Relaxed surfaces of MnSn2Te4 (R-3m)

Miller indices refer to the conventional cell with roughly a = 4.2 Å, c = 40.7 Å. A slab's termination, or an adsorbate's site, needn't be the most stable one. Unless it was free, the lattice is the bulk crystal's, which may come from another functional.

A (0001) slab (4 Mn, 8 Sn and 16 Te atoms), relaxed in r2SCAN+rVV10:
28
Lattice="7.2078 0 0 0 8.3696 0 0 0 24.9756" pbc="T T F"
Te 7.194 0.008 7.147
Te 3.59 2.085 7.147
Te 7.194 4.192 7.147
Te 3.59 6.269 7.147
Sn 1.186 2.103 8.795
Sn 4.79 4.174 8.795
Sn 1.186 6.288 8.795
Sn 4.79 8.359 8.795
Te 2.388 0.003 10.965
Te 5.992 2.09 10.965
Te 2.388 4.187 10.965
Te 5.992 6.275 10.965
Mn 3.604 2.097 12.488
Mn 0 4.18 12.488
Mn 3.604 6.282 12.488
Mn 0 8.365 12.488
Te 4.82 0.003 14.01
Te 1.216 2.09 14.01
Te 4.82 4.187 14.01
Te 1.216 6.275 14.01
Sn 6.022 2.103 16.181
Sn 2.418 4.174 16.181
Sn 6.022 6.288 16.181
Sn 2.418 8.359 16.181
Te 0.014 0.008 17.828
Te 3.618 2.085 17.828
Te 0.014 4.192 17.828
Te 3.618 6.269 17.828
